Relaxed surfaces of Ge2As3GaAl3Sb (R3m)

Miller indices refer to the conventional cell with roughly a = 4.1 Å, c = 50.1 Å. A slab's termination, or an adsorbate's site, needn't be the most stable one. Unless it was free, the lattice is the bulk crystal's, which may come from another functional.

A (0 1 -1 20) slab (15 Al, 15 As, 5 Ga, 10 Ge and 5 Sb atoms), relaxed in r2SCAN with the first 10 atoms held:
50
Lattice="4.0829 0 0 0 28.9295 0 0 0 22.7664" pbc="T T F"
Al 0 5.864 11.239
Ge 0 0.133 11.316
As 2.041 4.451 11.285
Ge 2.041 27.638 11.347
Sb 2.041 10.283 11.351
Ga 0 17.582 11.444
As 2.041 21.886 11.395
Al 0 23.305 11.357
Al 0 11.855 11.527
As 2.041 16.155 11.472
Sb 2.041 16.121 6.836
As 2.041 10.06 7.014
Ge 2.041 4.266 7.064
As 2.041 27.398 7.108
As 2.041 21.669 7.193
Al 0 11.216 7.701
Al 0 17.428 7.735
Al 0 28.562 7.729
Ge 0 5.423 7.816
Ga 0 22.862 7.829
Al 2.041 8.795 9.107
Ge 0 1.565 9.289
Ge 2.041 2.974 9.262
As 0 7.377 9.265
Sb 0 13.305 9.299
Al 2.041 14.966 9.267
As 0 24.759 9.341
Al 2.041 26.178 9.263
Ga 2.041 20.496 9.374
As 0 19.08 9.474
As 0 1.617 13.279
Al 2.041 3.01 13.358
As 0 19.109 13.416
Ge 0 24.853 13.375
Ge 2.041 26.268 13.417
Sb 0 7.291 13.52
As 0 13.339 13.493
Ga 2.041 14.766 13.548
Al 2.041 20.539 13.49
Al 2.041 8.943 13.654
Al 0 17.239 14.938
Ge 0 23.004 14.947
Al 0 28.696 14.872
Ga 0 11.452 15.012
Al 0 5.282 15.186
As 2.041 16.08 15.622
As 2.041 27.564 15.566
As 2.041 10.301 15.711
Ge 2.041 21.843 15.671
Sb 2.041 3.881 15.915

A (11-20) slab (15 Al, 15 As, 5 Ga, 10 Ge and 5 Sb atoms), relaxed in r2SCAN:
50
Lattice="7.0718 0 0 2.3573 16.7703 0 0 0 22.4458" pbc="T T F"
Sb 4.829 5.964 6.56
Ge 4.816 16.131 6.918
As 7.11 2.456 7.029
As 2.393 9.511 6.974
As 7.088 12.718 7.024
Al 2.633 7.137 7.388
Al 4.98 3.52 7.607
Ge 0.275 0.146 7.725
Ga 7.305 10.409 7.66
Al 4.971 13.726 7.708
Al 5.723 6.854 8.943
Al 1.088 3.226 9.127
Sb 1.084 5.888 9.062
Ga 3.415 10.145 9.146
Ge 3.408 0.003 9.153
As 3.45 2.49 9.207
As 5.759 9.305 9.186
As 3.412 12.61 9.217
Al 8.122 13.391 9.164
Ge 8.095 15.903 9.234
Ge 7.022 0.008 11.223
As 7.017 2.495 11.223
Al 4.642 3.274 11.223
Sb 4.671 5.937 11.223
Al 2.226 6.894 11.223
As 2.265 9.348 11.223
Ga 6.961 10.105 11.223
As 6.971 12.584 11.223
Al 4.618 13.422 11.223
Ge 4.664 15.965 11.223
As 3.45 2.49 13.239
As 3.412 12.61 13.229
Ge 8.095 15.903 13.212
Ge 3.408 0.003 13.293
Al 1.088 3.226 13.319
As 5.759 9.305 13.26
Ga 3.415 10.145 13.3
Al 8.122 13.391 13.282
Sb 1.084 5.888 13.384
Al 5.723 6.854 13.503
Ge 0.275 0.146 14.721
Al 4.971 13.726 14.738
Al 4.98 3.52 14.839
Ga 7.305 10.409 14.786
Al 2.633 7.137 15.058
As 7.11 2.456 15.417
As 7.088 12.718 15.422
As 2.393 9.511 15.471
Ge 4.816 16.131 15.528
Sb 4.829 5.964 15.886

A (11-26) slab (18 Al, 18 As, 6 Ga, 12 Ge and 6 Sb atoms), relaxed in r2SCAN with the first 24 atoms held:
60
Lattice="7.0718 0 0 2.3573 17.2601 0 0 0 26.7968" pbc="T T F"
As 7.072 1.468 11.107
Al 4.715 2.227 11.292
As 3.536 11.857 11.535
Al 8.25 12.626 11.723
Sb 4.715 4.804 11.919
Al 2.357 5.829 12.169
Ge 8.25 15.059 12.315
Ge 5.893 15.836 12.504
As 2.357 8.208 12.748
Ga 7.072 8.989 12.938
As 3.536 0.985 13.091
Al 1.179 1.745 13.276
As 7.072 11.374 13.519
Al 4.715 12.144 13.706
Sb 1.179 4.321 13.903
Al 5.893 5.346 14.152
Ge 4.715 14.576 14.298
Ge 2.357 15.354 14.488
As 5.893 7.725 14.731
Ga 3.536 8.506 14.922
As 7.072 0.502 15.074
Al 4.715 1.262 15.259
As 3.536 10.892 15.502
Al 8.25 11.661 15.69
As 6.824 1.798 7.294
Sb 4.927 5.902 7.405
Al 5.032 3.278 7.907
Ge 8.563 16.676 8.007
Al 2.726 6.84 8.486
As 2.518 9.261 8.655
Ge 6.359 16.924 9.043
As 3.374 1.997 9.171
Al 0.984 2.652 9.219
As 7.293 12.383 9.423
Ga 7.434 9.968 9.525
Sb 1.154 5.265 9.826
Al 5.798 6.25 9.941
Al 5.148 13.102 10.221
Ge 4.712 15.57 10.29
Ge 2.298 16.366 10.46
As 5.866 8.589 10.769
Ga 3.534 9.446 10.912
Sb 4.714 3.829 15.966
Ge 8.151 14.109 16.23
Al 2.271 4.716 16.323
Ge 5.861 15.089 16.409
As 2.357 7.168 16.67
Al 1.513 1.211 16.888
Ga 7.101 7.965 16.934
As 3.655 0.143 17.198
As 7.185 10.36 17.462
Al 4.889 11.16 17.679
Ge 4.41 13.582 17.741
Al 6.241 4.654 17.9
Ga 3.897 7.923 18.411
Sb 1.361 3.348 18.457
Ge 2.165 13.878 18.473
Al 1.997 11.352 18.663
As 6.033 6.856 18.874
As 3.797 10.025 19.58

A (11-23) slab (36 Al, 36 As, 12 Ga, 24 Ge and 12 Sb atoms), relaxed in r2SCAN with the first 44 atoms held:
120
Lattice="14.1436 0 0 -1.1786 16.8941 0 0 0 26.439" pbc="T T F"
Ge 1.179 15.632 11.096
Ge 8.25 15.632 11.096
Ge 5.893 16.426 11.193
Ge 12.965 16.426 11.193
As 0 1.993 11.493
As 7.072 1.993 11.493
Al 4.715 2.769 11.587
Al 11.786 2.769 11.587
Sb 4.715 5.402 11.907
Sb 11.786 5.402 11.907
Al 2.357 6.449 12.035
Al 9.429 6.449 12.035
As 2.357 8.879 12.331
As 9.429 8.879 12.331
Ga 0 9.677 12.428
Ga 7.072 9.677 12.428
As 0 12.114 12.725
As 7.072 12.114 12.725
Al 4.715 12.9 12.82
Al 11.786 12.9 12.82
Ge 4.715 15.385 13.123
Ge 11.786 15.385 13.123
Ge 2.357 16.18 13.219
Ge 9.429 16.18 13.219
As 3.536 1.746 13.519
As 10.608 1.746 13.519
Al 1.179 2.522 13.614
Al 8.25 2.522 13.614
Sb 1.179 5.155 13.934
Sb 8.25 5.155 13.934
Al 5.893 6.202 14.061
Al 12.965 6.202 14.061
As 5.893 8.632 14.357
As 12.965 8.632 14.357
Ga 3.536 9.431 14.454
Ga 10.608 9.431 14.454
As 3.536 11.868 14.751
As 10.608 11.868 14.751
Al 1.179 12.653 14.847
Al 8.25 12.653 14.847
Ge 1.179 15.139 15.149
Ge 8.25 15.139 15.149
Ge 5.893 15.933 15.246
Ge 12.965 15.933 15.246
Sb 5.013 5.856 7.294
Sb 11.99 5.952 7.301
As 0.165 2.406 7.424
As 6.804 1.509 7.696
Ge 0.665 0.122 8.14
Al 5.114 3.258 8.062
Al 12.124 3.376 8.064
As 2.569 9.418 8.121
As 9.553 9.425 8.146
Al 2.818 6.985 8.231
Al 9.765 6.99 8.266
As 0.208 12.569 8.531
As 7.263 12.702 8.513
Ga 0.397 10.188 8.91
Ga 7.399 10.3 8.914
Ge 4.655 16.293 8.939
Ge 9.283 16.548 8.921
Al 5.119 13.683 9.128
Ge 11.721 15.777 9.129
Ge 2.096 16.829 9.194
Al 12.235 13.351 9.342
Al 8.175 2.764 9.443
As 10.593 2.126 9.486
As 3.423 2.334 9.551
Al 1.103 3.095 9.57
Sb 8.243 5.5 9.762
Sb 1.169 5.723 9.785
Al 5.84 6.565 9.782
Al 12.852 6.605 9.776
As 5.879 9.016 10.315
As 12.938 9.018 10.318
Ga 3.557 9.913 10.347
Ga 10.596 9.858 10.35
As 3.582 12.423 10.648
As 10.569 12.288 10.739
Al 1.181 13.142 10.749
Al 8.208 13.162 10.773
As 0.007 1.507 15.498
As 7.04 1.521 15.537
Al 11.804 2.287 15.649
Al 4.655 2.259 15.701
Sb 4.669 4.913 16.033
Sb 11.799 4.924 16.049
Al 9.349 5.816 16.289
As 2.292 8.258 16.338
As 9.402 8.29 16.336
Al 2.188 5.732 16.359
Ga 7.048 9.031 16.504
Ga -0.038 9.102 16.516
As 6.982 11.449 16.614
As -0.105 11.56 16.677
Al 4.708 12.404 16.881
Al 11.734 12.512 16.923
Al 8.536 2.48 17.238
Ge 5 14.87 17.224
Ge 9.448 16.058 17.222
Ge 11.791 15.043 17.272
Ge 2.631 15.933 17.275
Al 1.286 1.844 17.614
As 10.714 1.527 17.7
As 3.718 1.419 17.756
Al 13.322 5.876 17.941
Al 6.17 5.953 17.874
Ga 3.799 9.219 17.984
Ga 10.912 9.224 18.008
Al 8.535 12.405 18.142
Ge 7.566 14.784 18.089
Al 1.478 12.42 18.258
Ge 0.896 14.818 18.525
Sb 1.286 4.473 18.589
Sb 8.39 4.76 18.574
As 13.07 8.237 18.587
As 5.96 8.26 18.586
Ge -0.823 16.441 18.667
As 3.604 11.462 18.9
As 10.644 11.485 18.906
